Relaxed crystal structures

Li2GaAlS4 (I-4), relaxed in HSE06:
{"group": "I-4", "cell": {"a": 5.579, "c": 10.268}, "sites": [["Li", "2a", 0, 0, 0], ["Li", "2c", 0, 0.5, 0.25], ["Ga", "2b", 0, 0, 0.5], ["Al", "2d", 0, 0.5, 0.75], ["S", "8g", 0.2245, 0.2517, 0.6264]]}

Li2GaAlTe4 (I-4), relaxed in HSE06:
{"group": "I-4", "cell": {"a": 6.375, "c": 11.828}, "sites": [["Li", "2a", 0, 0, 0], ["Li", "2c", 0, 0.5, 0.25], ["Ga", "2b", 0, 0, 0.5], ["Al", "2d", 0, 0.5, 0.75], ["Te", "8g", 0.2315, 0.2502, 0.6259]]}

GaAl4Sb5 (R3m), relaxed in HSE06:
{"group": "R3m", "cell": {"a": 4.36, "c": 53.399}, "sites": [["Ga", "3a", 0, 0, 0], ["Al", "3a", 0, 0, 0.2], ["Al", "3a", 0, 0, 0.3998], ["Al", "3a", 0, 0, 0.6001], ["Al", "3a", 0, 0, 0.7999], ["Sb", "3a", 0, 0, 0.0499], ["Sb", "3a", 0, 0, 0.2501], ["Sb", "3a", 0, 0, 0.4499], ["Sb", "3a", 0, 0, 0.6501], ["Sb", "3a", 0, 0, 0.85]]}
